Relaxed structures from a DFT study of Ti on Ir's site at the 1/2⟨110⟩ 60° dislocation in Ir (Fm-3m)

They can include metastable forms and reference structures, such as a clean host or a free molecule. Learned potentials proposed many of the starting structures, and made any amorphous part.

The defect in the dipole's cell (Ir629Ti), relaxed in PBEsol with the first 429 atoms held:
630
Lattice="41.2196 0 -0.6772 1.2199 26.5685 0.7014 0 0 8.1259" pbc="T T T"
Ir 34.02 0.874 -0.262
Ir 29.19 1.041 -0.292
Ir 24.336 1.26 -0.314
Ir 38.848 0.854 -0.192
Ir 35.643 3.057 -0.193
Ir 30.854 3.17 -0.224
Ir 26.027 3.374 -0.24
Ir 32.51 5.323 -0.163
Ir 27.737 5.492 -0.171
Ir 22.82 5.698 -0.175
Ir 40.429 3.069 -0.131
Ir 37.247 5.254 -0.142
Ir 34.148 7.5 -0.118
Ir 38.822 7.468 -0.115
Ir 29.502 7.641 -0.119
Ir 24.94 7.872 -0.109
Ir 20.484 8.04 -0.073
Ir 35.735 9.694 -0.085
Ir 40.367 9.702 -0.11
Ir 31.114 9.81 -0.072
Ir 26.536 10.019 -0.053
Ir 37.292 11.902 -0.063
Ir 38.824 14.131 -0.053
Ir 40.341 16.377 -0.074
Ir 41.806 18.627 -0.056
Ir 16.011 7.983 0.024
Ir 32.693 11.983 -0.032
Ir 28.119 12.183 -0.007
Ir 34.266 14.157 0.003
Ir 29.71 14.351 0.036
Ir 35.823 16.353 0.028
Ir 31.289 16.51 0.081
Ir 37.31 18.581 0.092
Ir 32.864 18.65 0.14
Ir 28.342 18.902 0.157
Ir 35.217 20.875 0.216
Ir 30.177 21.048 0.21
Ir 11.497 7.925 0.259
Ir 40.238 20.882 0.269
Ir 36.831 23.016 0.337
Ir 31.897 23.159 0.285
Ir 27.056 23.379 0.269
Ir 28.732 25.497 0.338
Ir 8.376 9.992 0.387
Ir 5.27 12.09 0.448
Ir 6.76 14.384 0.36
Ir 3.665 16.476 0.445
Ir 38.463 25.213 0.425
Ir 33.594 25.281 0.363
Ir 2.274 7.549 0.544
Ir 6.922 7.704 0.468
Ir 3.773 9.811 0.503
Ir 2.172 14.21 0.516
Ir 41.779 23.073 0.463
Ir 2.463 0.949 0.604
Ir 3.997 3.19 0.607
Ir 0.762 5.301 0.563
Ir 5.506 5.436 0.586
Ir 0.671 11.952 0.553
Ir 7.292 1.122 0.678
Ir 8.803 3.365 0.669
Ir 10.305 5.602 0.677
Ir 13.699 3.519 0.879
Ir 21.9 1.357 1.022
Ir 18.641 3.585 1.041
Ir 36.431 0.846 1.119
Ir 31.609 0.943 1.074
Ir 26.766 1.15 1.052
Ir 33.252 3.097 1.143
Ir 28.447 3.265 1.122
Ir 23.597 3.489 1.104
Ir 15.245 5.711 1.092
Ir 38.034 3.048 1.187
Ir 34.88 5.274 1.2
Ir 39.614 5.263 1.228
Ir 30.131 5.398 1.186
Ir 25.317 5.599 1.183
Ir 20.22 5.746 1.175
Ir 36.484 7.469 1.239
Ir 41.159 7.496 1.235
Ir 31.819 7.558 1.235
Ir 27.206 7.746 1.238
Ir 18.258 8.008 1.315
Ir 22.705 7.995 1.259
Ir 33.421 9.737 1.276
Ir 38.051 9.682 1.26
Ir 28.818 9.905 1.289
Ir 24.265 10.141 1.319
Ir 34.992 11.925 1.309
Ir 39.591 11.913 1.266
Ir 30.401 12.073 1.334
Ir 36.546 14.123 1.334
Ir 41.104 14.159 1.255
Ir 38.084 16.353 1.338
Ir 3.972 20.985 1.343
Ir 2.131 25.277 1.271
Ir 25.842 12.299 1.363
Ir 31.987 14.239 1.375
Ir 27.432 14.466 1.405
Ir 33.558 16.403 1.414
Ir 39.549 18.618 1.397
Ir 5.482 23.209 1.39
Ir 6.988 25.452 1.382
Ir 13.752 7.978 1.495
Ir 29.015 16.632 1.451
Ir 35.088 18.574 1.476
Ir 30.62 18.785 1.506
Ir 32.638 20.94 1.566
Ir 37.769 20.859 1.583
Ir 27.77 21.151 1.564
Ir 29.471 23.274 1.63
Ir 9.222 7.81 1.74
Ir 10.664 10.097 1.656
Ir 7.565 12.187 1.735
Ir 5.95 16.577 1.71
Ir 39.316 23.04 1.737
Ir 34.341 23.053 1.656
Ir 36.027 25.218 1.743
Ir 31.159 25.386 1.703
Ir 26.309 25.604 1.682
Ir 6.079 9.893 1.807
Ir 4.466 14.286 1.794
Ir 40.907 25.24 1.843
Ir 0.049 0.886 1.904
Ir 1.602 3.119 1.934
Ir 3.131 5.362 1.928
Ir 4.603 7.618 1.871
Ir 1.461 9.747 1.895
Ir 2.972 12.011 1.86
Ir 1.386 16.41 1.887
Ir 2.84 18.652 1.851
Ir 4.875 1.031 1.997
Ir 6.399 3.274 1.99
Ir 7.892 5.521 1.958
Ir 11.224 3.461 2.081
Ir 16.165 3.555 2.34
Ir 12.782 5.647 2.277
Ir 34.02 0.874 2.447
Ir 29.19 1.041 2.416
Ir 24.336 1.26 2.395
Ir 21.138 3.581 2.435
Ir 1.477 20.935 2.418
Ir 38.848 0.854 2.517
Ir 35.643 3.057 2.515
Ir 30.854 3.17 2.485
Ir 26.027 3.374 2.469
Ir 32.51 5.323 2.546
Ir 27.737 5.492 2.538
Ir 17.706 5.741 2.507
Ir 22.82 5.698 2.534
Ir 40.429 3.069 2.577
Ir 37.247 5.254 2.567
Ir 34.148 7.5 2.59
Ir 38.822 7.468 2.594
Ir 29.502 7.641 2.589
Ir 24.94 7.872 2.6
Ir 20.484 8.04 2.636
Ir 35.735 9.694 2.624
Ir 40.367 9.702 2.598
Ir 31.114 9.81 2.636
Ir 37.292 11.902 2.645
Ir 40.341 16.377 2.635
Ir 16.011 7.983 2.732
Ir 26.536 10.019 2.656
Ir 32.693 11.983 2.677
Ir 28.119 12.183 2.702
Ir 38.824 14.131 2.655
Ir 34.266 14.157 2.712
Ir 29.71 14.351 2.745
Ir 35.823 16.353 2.737
Ir 41.806 18.627 2.653
Ir 3.046 23.114 2.665
Ir 4.559 25.355 2.693
Ir 31.289 16.51 2.79
Ir 37.31 18.581 2.8
Ir 32.864 18.65 2.849
Ir 28.342 18.902 2.866
Ir 35.217 20.875 2.925
Ir 30.177 21.048 2.919
Ir 11.497 7.925 2.968
Ir 40.238 20.882 2.977
Ir 36.831 23.016 3.045
Ir 31.897 23.159 2.993
Ir 27.056 23.379 2.977
Ir 28.732 25.497 3.046
Ir 8.376 9.992 3.096
Ir 6.76 14.384 3.069
Ir 5.106 18.754 3.079
Ir 38.463 25.213 3.134
Ir 33.594 25.281 3.072
Ir 6.922 7.704 3.177
Ir 3.773 9.811 3.212
Ir 5.27 12.09 3.156
Ir 2.172 14.21 3.225
Ir 3.665 16.476 3.154
Ir 41.779 23.073 3.171
Ir 2.463 0.949 3.312
Ir 3.997 3.19 3.316
Ir 0.762 5.301 3.272
Ir 5.506 5.436 3.295
Ir 2.274 7.549 3.253
Ir 0.671 11.952 3.262
Ir 7.292 1.122 3.386
Ir 8.803 3.365 3.377
Ir 10.305 5.602 3.386
Ir 13.699 3.519 3.587
Ir 21.9 1.357 3.731
Ir 18.641 3.585 3.749
Ir 36.431 0.846 3.828
Ir 31.609 0.943 3.783
Ir 26.766 1.15 3.761
Ir 28.447 3.265 3.831
Ir 23.597 3.489 3.813
Ir 15.245 5.711 3.801
Ir 38.034 3.048 3.895
Ir 33.252 3.097 3.852
Ir 34.88 5.274 3.908
Ir 39.614 5.263 3.937
Ir 30.131 5.398 3.894
Ir 25.317 5.599 3.892
Ir 20.22 5.746 3.883
Ir 36.484 7.469 3.947
Ir 41.159 7.496 3.944
Ir 31.819 7.558 3.943
Ir 27.206 7.746 3.947
Ir 18.258 8.008 4.023
Ir 22.705 7.995 3.968
Ir 33.421 9.737 3.985
Ir 38.051 9.682 3.968
Ir 28.818 9.905 3.998
Ir 24.265 10.141 4.028
Ir 34.992 11.925 4.018
Ir 39.591 11.913 3.974
Ir 30.401 12.073 4.043
Ir 36.546 14.123 4.043
Ir 41.104 14.159 3.963
Ir 38.084 16.353 4.047
Ir 2.131 25.277 3.98
Ir 25.842 12.299 4.071
Ir 31.987 14.239 4.084
Ir 27.432 14.466 4.114
Ir 33.558 16.403 4.122
Ir 39.549 18.618 4.106
Ir 3.972 20.985 4.051
Ir 5.482 23.209 4.098
Ir 6.988 25.452 4.091
Ir 13.752 7.978 4.203
Ir 29.015 16.632 4.16
Ir 35.088 18.574 4.184
Ir 30.62 18.785 4.215
Ir 32.638 20.94 4.275
Ir 37.769 20.859 4.292
Ir 27.77 21.151 4.273
Ir 29.471 23.274 4.339
Ir 9.222 7.81 4.449
Ir 10.664 10.097 4.365
Ir 7.565 12.187 4.444
Ir 5.95 16.577 4.419
Ir 39.316 23.04 4.446
Ir 34.341 23.053 4.365
Ir 31.159 25.386 4.411
Ir 26.309 25.604 4.39
Ir 6.079 9.893 4.516
Ir 4.466 14.286 4.503
Ir 36.027 25.218 4.452
Ir 0.049 0.886 4.613
Ir 1.602 3.119 4.642
Ir 3.131 5.362 4.637
Ir 4.603 7.618 4.579
Ir 1.461 9.747 4.604
Ir 2.972 12.011 4.569
Ir 1.386 16.41 4.595
Ir 2.84 18.652 4.56
Ir 40.907 25.24 4.552
Ir 4.875 1.031 4.705
Ir 6.399 3.274 4.699
Ir 7.892 5.521 4.667
Ir 11.224 3.461 4.79
Ir 16.165 3.555 5.048
Ir 12.782 5.647 4.985
Ir 29.19 1.041 5.125
Ir 24.336 1.26 5.103
Ir 21.138 3.581 5.144
Ir 1.477 20.935 5.127
Ir 34.02 0.874 5.156
Ir 38.848 0.854 5.226
Ir 35.643 3.057 5.224
Ir 30.854 3.17 5.194
Ir 26.027 3.374 5.178
Ir 27.737 5.492 5.246
Ir 17.706 5.741 5.216
Ir 22.82 5.698 5.243
Ir 40.429 3.069 5.286
Ir 32.51 5.323 5.254
Ir 37.247 5.254 5.275
Ir 34.148 7.5 5.299
Ir 38.822 7.468 5.302
Ir 29.502 7.641 5.298
Ir 24.94 7.872 5.308
Ir 20.484 8.04 5.344
Ir 35.735 9.694 5.333
Ir 40.367 9.702 5.307
Ir 31.114 9.81 5.345
Ir 40.341 16.377 5.343
Ir 16.011 7.983 5.441
Ir 26.536 10.019 5.365
Ir 37.292 11.902 5.354
Ir 32.693 11.983 5.385
Ir 28.119 12.183 5.411
Ir 38.824 14.131 5.364
Ir 34.266 14.157 5.42
Ir 35.823 16.353 5.446
Ir 41.806 18.627 5.361
Ir 3.046 23.114 5.374
Ir 4.559 25.355 5.402
Ir 29.71 14.351 5.454
Ir 31.289 16.51 5.499
Ir 37.31 18.581 5.509
Ir 32.864 18.65 5.557
Ir 28.342 18.902 5.574
Ir 35.217 20.875 5.634
Ir 30.177 21.048 5.628
Ir 11.497 7.925 5.676
Ir 40.238 20.882 5.686
Ir 31.897 23.159 5.702
Ir 27.056 23.379 5.686
Ir 8.376 9.992 5.804
Ir 6.76 14.384 5.778
Ir 5.106 18.754 5.788
Ir 36.831 23.016 5.754
Ir 38.463 25.213 5.842
Ir 33.594 25.281 5.78
Ir 28.732 25.497 5.755
Ir 6.922 7.704 5.885
Ir 3.773 9.811 5.921
Ir 5.27 12.09 5.865
Ir 2.172 14.21 5.933
Ir 3.665 16.476 5.862
Ir 41.779 23.073 5.88
Ir 2.463 0.949 6.021
Ir 3.997 3.19 6.024
Ir 0.762 5.301 5.981
Ir 5.506 5.436 6.003
Ir 2.274 7.549 5.961
Ir 0.671 11.952 5.971
Ir 7.292 1.122 6.095
Ir 8.803 3.365 6.086
Ir 10.305 5.602 6.094
Ir 13.699 3.519 6.296
Ir 21.9 1.357 6.439
Ir 36.431 0.846 6.537
Ir 31.609 0.943 6.492
Ir 26.766 1.15 6.47
Ir 28.447 3.265 6.539
Ir 23.597 3.489 6.521
Ir 18.641 3.585 6.458
Ir 15.245 5.711 6.509
Ir 38.034 3.048 6.604
Ir 33.252 3.097 6.561
Ir 34.88 5.274 6.617
Ir 39.614 5.263 6.645
Ir 30.131 5.398 6.603
Ir 25.317 5.599 6.6
Ir 20.22 5.746 6.592
Ir 36.484 7.469 6.656
Ir 41.159 7.496 6.652
Ir 31.819 7.558 6.652
Ir 27.206 7.746 6.655
Ir 18.258 8.008 6.732
Ir 22.705 7.995 6.677
Ir 33.421 9.737 6.694
Ir 38.051 9.682 6.677
Ir 28.818 9.905 6.707
Ir 24.265 10.141 6.737
Ir 34.992 11.925 6.726
Ir 39.591 11.913 6.683
Ir 41.104 14.159 6.672
Ir 2.131 25.277 6.689
Ir 30.401 12.073 6.752
Ir 25.842 12.299 6.78
Ir 36.546 14.123 6.752
Ir 31.987 14.239 6.792
Ir 27.432 14.466 6.823
Ir 33.558 16.403 6.831
Ir 38.084 16.353 6.755
Ir 39.549 18.618 6.814
Ir 3.972 20.985 6.76
Ir 5.482 23.209 6.807
Ir 6.988 25.452 6.799
Ir 13.752 7.978 6.912
Ir 29.015 16.632 6.869
Ir 35.088 18.574 6.893
Ir 30.62 18.785 6.923
Ir 32.638 20.94 6.983
Ir 37.769 20.859 7.001
Ir 27.77 21.151 6.981
Ir 29.471 23.274 7.048
Ir 10.664 10.097 7.074
Ir 5.95 16.577 7.128
Ir 34.341 23.053 7.074
Ir 31.159 25.386 7.12
Ir 26.309 25.604 7.099
Ir 9.222 7.81 7.158
Ir 6.079 9.893 7.224
Ir 7.565 12.187 7.153
Ir 4.466 14.286 7.211
Ir 39.316 23.04 7.155
Ir 36.027 25.218 7.16
Ir 0.049 0.886 7.322
Ir 3.131 5.362 7.346
Ir 4.603 7.618 7.288
Ir 1.461 9.747 7.313
Ir 2.972 12.011 7.277
Ir 1.386 16.41 7.304
Ir 2.84 18.652 7.269
Ir 40.907 25.24 7.261
Ir 4.875 1.031 7.414
Ir 1.602 3.119 7.351
Ir 6.399 3.274 7.407
Ir 7.892 5.521 7.376
Ir 11.224 3.461 7.498
Ir 12.782 5.647 7.694
Ir 16.165 3.555 7.757
Ir 1.477 20.935 7.836
Ir 21.138 3.581 7.852
Ir 17.706 5.741 7.925
Ir 3.046 23.114 8.083
Ir 4.559 25.355 8.11
Ir 5.106 18.754 8.497
Ir 21.998 10.23 -0.011
Ir 23.564 12.403 0.024
Ir 17.474 10.243 0.074
Ir 19.004 12.487 0.069
Ir 25.146 14.57 0.064
Ir 15.954 14.688 0.139
Ir 20.554 14.696 0.091
Ir 26.728 16.739 0.108
Ir 22.118 16.886 0.12
Ir 12.945 10.178 0.213
Ir 14.444 12.432 0.158
Ir 11.352 14.57 0.23
Ir 23.711 19.074 0.159
Ir 25.384 21.241 0.207
Ir 9.859 12.287 0.304
Ir 23.893 25.695 0.314
Ir 12.146 1.303 0.774
Ir 17.029 1.387 0.948
Ir 19.732 10.261 1.377
Ir 21.285 12.468 1.398
Ir 22.851 14.649 1.432
Ir 15.215 10.218 1.49
Ir 16.724 12.465 1.462
Ir 13.653 14.639 1.535
Ir 18.256 14.687 1.456
Ir 24.428 16.826 1.469
Ir 15.176 16.901 1.516
Ir 19.798 16.924 1.479
Ir 12.022 19.035 1.529
Ir 26.036 19 1.512
Ir 16.707 19.132 1.546
Ir 21.399 19.121 1.503
Ir 8.787 21.142 1.482
Ir 13.543 21.283 1.502
Ir 18.265 21.344 1.534
Ir 10.291 23.388 1.458
Ir 15.072 23.538 1.506
Ir 11.819 25.63 1.455
Ir 12.153 12.372 1.579
Ir 9.053 14.483 1.645
Ir 10.545 16.766 1.585
Ir 7.399 18.868 1.625
Ir 23.008 21.308 1.555
Ir 24.653 23.469 1.614
Ir 19.865 23.554 1.581
Ir 16.654 25.744 1.566
Ir 21.483 25.749 1.647
Ir 9.72 1.218 2.072
Ir 14.584 1.354 2.225
Ir 19.47 1.398 2.348
Ir 21.997 10.23 2.698
Ir 23.564 12.403 2.733
Ir 17.474 10.245 2.783
Ir 19.005 12.481 2.779
Ir 25.146 14.57 2.773
Ir 15.954 14.686 2.849
Ir 20.548 14.698 2.8
Ir 26.727 16.741 2.817
Ir 22.115 16.891 2.829
Ir 6.396 21.054 2.807
Ir 11.17 21.218 2.85
Ir 7.888 23.301 2.781
Ir 12.692 23.462 2.838
Ir 9.407 25.544 2.773
Ir 12.945 10.177 2.921
Ir 14.445 12.429 2.865
Ir 11.349 14.57 2.937
Ir 12.859 16.841 2.898
Ir 17.484 16.929 2.857
Ir 9.709 18.96 2.924
Ir 14.379 19.094 2.881
Ir 19.037 19.142 2.872
Ir 23.718 19.074 2.869
Ir 25.382 21.241 2.916
Ir 15.908 21.325 2.88
Ir 20.636 21.341 2.9
Ir 17.473 23.552 2.905
Ir 14.232 25.703 2.859
Ir 9.858 12.286 3.013
Ir 8.244 16.679 2.994
Ir 22.26 23.529 2.952
Ir 23.894 25.696 3.022
Ir 19.069 25.763 2.969
Ir 12.146 1.305 3.484
Ir 17.029 1.386 3.657
Ir 19.733 10.258 4.088
Ir 21.284 12.469 4.106
Ir 22.85 14.65 4.139
Ir 15.216 10.219 4.199
Ir 16.726 12.472 4.171
Ir 13.643 14.619 4.243
Ir 18.25 14.706 4.173
Ir 24.427 16.827 4.177
Ir 15.175 16.899 4.221
Ir 19.797 16.925 4.191
Ir 12.039 19.034 4.244
Ir 26.038 19.001 4.222
Ti 16.708 19.133 4.218
Ir 21.381 19.123 4.22
Ir 8.789 21.141 4.19
Ir 13.544 21.281 4.213
Ir 18.265 21.345 4.239
Ir 10.291 23.387 4.165
Ir 15.083 23.522 4.222
Ir 11.82 25.629 4.163
Ir 12.155 12.374 4.288
Ir 10.549 16.77 4.292
Ir 7.397 18.867 4.335
Ir 23.003 21.305 4.263
Ir 24.652 23.468 4.322
Ir 19.882 23.573 4.29
Ir 16.652 25.74 4.273
Ir 9.054 14.483 4.354
Ir 21.481 25.747 4.356
Ir 9.72 1.218 4.781
Ir 14.584 1.354 4.933
Ir 19.469 1.398 5.057
Ir 21.997 10.23 5.407
Ir 23.564 12.403 5.441
Ir 17.474 10.245 5.491
Ir 19.005 12.481 5.484
Ir 25.146 14.57 5.481
Ir 20.548 14.698 5.508
Ir 26.727 16.741 5.525
Ir 17.484 16.929 5.548
Ir 22.114 16.892 5.537
Ir 6.396 21.055 5.516
Ir 7.888 23.301 5.489
Ir 12.691 23.462 5.546
Ir 9.408 25.544 5.481
Ir 12.945 10.177 5.63
Ir 14.445 12.428 5.577
Ir 11.349 14.57 5.649
Ir 15.954 14.686 5.555
Ir 12.858 16.842 5.603
Ir 9.708 18.96 5.63
Ir 14.379 19.095 5.57
Ir 19.038 19.141 5.563
Ir 23.718 19.073 5.574
Ir 11.17 21.218 5.558
Ir 25.382 21.241 5.623
Ir 15.906 21.327 5.571
Ir 20.635 21.341 5.606
Ir 17.473 23.552 5.611
Ir 14.232 25.703 5.564
Ir 9.858 12.286 5.722
Ir 8.243 16.679 5.703
Ir 22.26 23.529 5.664
Ir 23.894 25.695 5.731
Ir 19.069 25.763 5.68
Ir 12.148 1.302 6.195
Ir 17.029 1.387 6.366
Ir 19.732 10.261 6.798
Ir 21.285 12.468 6.814
Ir 22.851 14.649 6.846
Ir 15.215 10.218 6.908
Ir 16.725 12.464 6.879
Ir 13.654 14.639 6.948
Ir 18.255 14.688 6.888
Ir 24.428 16.826 6.885
Ir 15.177 16.9 6.925
Ir 19.798 16.925 6.903
Ir 26.035 19 6.933
Ir 16.708 19.13 6.891
Ir 21.399 19.122 6.935
Ir 8.787 21.143 6.898
Ir 13.542 21.282 6.925
Ir 18.265 21.344 6.943
Ir 10.291 23.388 6.872
Ir 15.074 23.538 6.938
Ir 11.818 25.63 6.871
Ir 12.153 12.372 6.997
Ir 10.546 16.766 7.001
Ir 7.4 18.868 7.045
Ir 12.021 19.034 6.961
Ir 23.009 21.308 6.972
Ir 24.653 23.468 7.031
Ir 19.865 23.554 6.994
Ir 16.654 25.745 6.982
Ir 9.053 14.482 7.063
Ir 21.483 25.749 7.065
Ir 9.718 1.217 7.489
Ir 14.583 1.355 7.643
Ir 19.469 1.397 7.765
Ir 6.394 21.056 8.224
Ir 7.887 23.302 8.198
Ir 9.406 25.544 8.19
Ir 12.861 16.843 8.313
Ir 17.487 16.925 8.266
Ir 9.715 18.96 8.34
Ir 14.375 19.096 8.288
Ir 19.041 19.139 8.281
Ir 11.164 21.223 8.266
Ir 15.904 21.328 8.287
Ir 20.634 21.339 8.316
Ir 12.684 23.464 8.254
Ir 17.472 23.549 8.321
Ir 14.235 25.696 8.274
Ir 8.243 16.679 8.411
Ir 22.257 23.528 8.371
Ir 19.069 25.761 8.387

The defect in the perfect supercell (Ir242Ti), relaxed in PBEsol with the first 39 atoms held:
243
Lattice="21.1117 0 1.3543 11.7287 19.9043 1.3543 0 0 8.1259" pbc="T T T"
Ir 7.037 6.635 1.354
Ir 8.601 8.846 1.354
Ir 7.819 4.423 2.709
Ir 9.383 6.635 2.709
Ir 6.255 8.846 2.709
Ir 10.947 8.846 2.709
Ir 17.202 11.058 2.709
Ir 21.894 11.058 2.709
Ir 18.766 13.27 2.709
Ir 20.33 15.481 2.709
Ir 7.037 6.635 4.063
Ir 8.601 8.846 4.063
Ir 19.548 11.058 4.063
Ir 24.239 11.058 4.063
Ir 21.112 13.27 4.063
Ir 7.819 4.423 5.417
Ir 9.383 6.635 5.417
Ir 6.255 8.846 5.417
Ir 10.947 8.846 5.417
Ir 17.202 11.058 5.417
Ir 21.894 11.058 5.417
Ir 18.766 13.27 5.417
Ir 20.33 15.481 5.417
Ir 7.037 6.635 6.772
Ir 8.601 8.846 6.772
Ir 19.548 11.058 6.772
Ir 24.239 11.058 6.772
Ir 21.112 13.27 6.772
Ir 7.819 4.423 8.126
Ir 9.383 6.635 8.126
Ir 6.255 8.846 8.126
Ir 10.947 8.846 8.126
Ir 17.202 11.058 8.126
Ir 21.894 11.058 8.126
Ir 18.766 13.27 8.126
Ir 20.33 15.481 8.126
Ir 19.548 11.058 9.48
Ir 24.239 11.058 9.48
Ir 21.112 13.27 9.48
Ir 16.426 0 1.346
Ir 17.985 2.204 1.346
Ir 2.363 -0.001 1.362
Ir 7.035 0 1.355
Ir 11.725 -0.001 1.353
Ir 3.911 2.214 1.353
Ir 8.601 2.211 1.354
Ir 13.296 2.209 1.354
Ir 5.474 4.425 1.354
Ir 10.165 4.423 1.354
Ir 14.859 4.421 1.354
Ir 11.729 6.634 1.354
Ir 16.419 6.638 1.352
Ir 13.293 8.845 1.354
Ir 10.164 11.057 1.354
Ir 14.855 11.06 1.354
Ir 11.73 13.267 1.353
Ir 13.29 15.483 1.354
Ir 4.688 0 2.709
Ir 9.384 0 2.71
Ir 14.057 0 2.717
Ir 18.767 0.001 2.671
Ir 1.56 2.207 2.708
Ir 6.257 2.213 2.708
Ir 10.945 2.213 2.708
Ir 15.643 2.208 2.711
Ir 20.323 2.203 2.704
Ir 3.127 4.422 2.708
Ir 12.51 4.424 2.708
Ir 17.195 4.439 2.716
Ir 21.891 4.42 2.707
Ir 4.691 6.635 2.709
Ir 14.073 6.635 2.708
Ir 18.767 6.637 2.707
Ir 23.457 6.634 2.709
Ir 15.639 8.846 2.71
Ir 20.33 8.848 2.709
Ir 25.021 8.846 2.709
Ir 7.818 11.056 2.709
Ir 12.51 11.059 2.71
Ir 26.584 11.057 2.709
Ir 9.381 13.267 2.708
Ir 14.075 13.269 2.708
Ir 23.457 13.269 2.709
Ir 28.15 13.268 2.711
Ir 10.952 15.465 2.717
Ir 15.639 15.481 2.708
Ir 25.019 15.481 2.71
Ir 29.714 15.484 2.708
Ir 12.505 17.696 2.712
Ir 17.203 17.692 2.709
Ir 21.893 17.692 2.709
Ir 26.587 17.695 2.708
Ir 31.274 17.699 2.701
Ir 2.363 0 4.055
Ir 7.037 0 4.062
Ir 11.732 0 4.063
Ir 16.424 0.002 4.062
Ir 21.107 -0.002 4.064
Ir 3.911 2.214 4.063
Ir 8.601 2.213 4.063
Ir 13.291 2.216 4.062
Ir 17.983 2.207 4.063
Ir 5.474 4.424 4.063
Ir 10.165 4.424 4.063
Ir 14.852 4.423 4.063
Ir 19.545 4.418 4.062
Ir 11.728 6.636 4.063
Ir 16.421 6.632 4.063
Ir 21.111 6.634 4.062
Ir 13.291 8.847 4.063
Ir 17.985 8.848 4.063
Ir 22.676 8.847 4.063
Ir 10.164 11.056 4.063
Ir 14.858 11.057 4.063
Ir 11.727 13.273 4.063
Ir 16.421 13.269 4.063
Ir 25.803 13.269 4.064
Ir 13.297 15.481 4.063
Ir 17.984 15.48 4.063
Ir 22.675 15.48 4.063
Ir 27.369 15.484 4.061
Ir 14.858 17.689 4.064
Ir 19.548 17.692 4.063
Ir 24.238 17.69 4.063
Ir 28.937 17.702 4.061
Ir 4.694 0.001 5.419
Ir 9.385 0 5.417
Ir 14.057 0 5.41
Ir 1.561 2.209 5.418
Ir 6.255 2.212 5.417
Ir 10.945 2.212 5.417
Ir 15.643 2.208 5.415
Ir 20.324 2.202 5.419
Ir 3.13 4.423 5.416
Ir 12.51 4.423 5.418
Ir 17.196 4.44 5.409
Ir 21.891 4.42 5.419
Ir 4.692 6.635 5.417
Ir 14.073 6.635 5.418
Ir 18.768 6.637 5.418
Ir 23.457 6.635 5.416
Ir 15.639 8.845 5.416
Ir 20.331 8.848 5.417
Ir 25.021 8.846 5.417
Ir 7.818 11.057 5.417
Ir 12.51 11.059 5.416
Ir 26.584 11.057 5.418
Ir 9.382 13.268 5.419
Ir 14.076 13.269 5.418
Ir 23.458 13.27 5.418
Ir 28.149 13.27 5.418
Ir 10.954 15.465 5.41
Ir 15.639 15.481 5.419
Ir 25.022 15.482 5.418
Ir 29.715 15.486 5.418
Ir 12.506 17.697 5.415
Ir 17.204 17.692 5.418
Ir 21.892 17.692 5.418
Ir 26.589 17.697 5.418
Ir 31.277 17.697 5.417
Ir 18.764 -0.001 5.455
Ir 2.345 0.001 6.771
Ir 7.036 0 6.772
Ir 11.727 0 6.773
Ir 16.428 -0.001 6.781
Ir 21.106 0 6.78
Ir 3.906 2.211 6.771
Ir 8.601 2.211 6.771
Ir 13.296 2.209 6.771
Ir 17.986 2.205 6.779
Ir 5.474 4.424 6.771
Ir 10.164 4.423 6.771
Ir 14.859 4.421 6.772
Ir 19.547 4.42 6.772
Ir 11.729 6.634 6.771
Ir 16.419 6.638 6.773
Ir 21.111 6.636 6.77
Ir 13.293 8.845 6.772
Ir 17.985 8.847 6.772
Ir 22.676 8.847 6.772
Ir 10.164 11.057 6.772
Ir 14.855 11.059 6.772
Ir 11.73 13.267 6.774
Ir 16.42 13.27 6.772
Ir 25.803 13.27 6.772
Ir 13.29 15.483 6.772
Ir 17.984 15.481 6.772
Ir 22.674 15.48 6.772
Ir 27.37 15.484 6.774
Ir 14.853 17.695 6.772
Ir 19.548 17.693 6.772
Ir 24.238 17.691 6.773
Ir 28.937 17.702 6.777
Ir 4.693 0 8.124
Ir 9.383 0 8.126
Ir 14.075 -0.001 8.126
Ti 18.765 -0.001 8.125
Ir 1.561 2.209 8.124
Ir 6.255 2.212 8.125
Ir 10.947 2.212 8.126
Ir 15.644 2.208 8.125
Ir 20.323 2.202 8.124
Ir 3.129 4.423 8.127
Ir 12.511 4.422 8.126
Ir 17.203 4.423 8.126
Ir 21.904 4.439 8.125
Ir 4.692 6.636 8.126
Ir 14.075 6.633 8.126
Ir 18.766 6.632 8.125
Ir 23.456 6.632 8.125
Ir 15.638 8.848 8.126
Ir 20.33 8.847 8.126
Ir 25.02 8.845 8.126
Ir 7.818 11.057 8.126
Ir 12.511 11.057 8.126
Ir 26.586 11.058 8.126
Ir 9.383 13.273 8.127
Ir 14.074 13.271 8.126
Ir 23.457 13.268 8.126
Ir 28.151 13.268 8.125
Ir 10.945 15.482 8.127
Ir 15.638 15.482 8.127
Ir 25.02 15.481 8.125
Ir 29.714 15.484 8.128
Ir 12.504 17.697 8.127
Ir 17.201 17.693 8.126
Ir 21.894 17.692 8.127
Ir 26.587 17.695 8.128
Ir 31.275 17.701 8.134
Ir 21.104 0 9.471
Ir 19.546 4.42 9.479
Ir 21.11 6.636 9.481
Ir 17.985 8.847 9.48
Ir 22.674 8.845 9.48
Ir 16.42 13.27 9.48
Ir 25.805 13.271 9.481
Ir 17.985 15.481 9.48
Ir 22.675 15.481 9.481
Ir 27.356 15.465 9.481
Ir 14.852 17.695 9.481
Ir 19.548 17.694 9.481
Ir 24.243 17.693 9.481
Ir 28.937 17.702 9.482
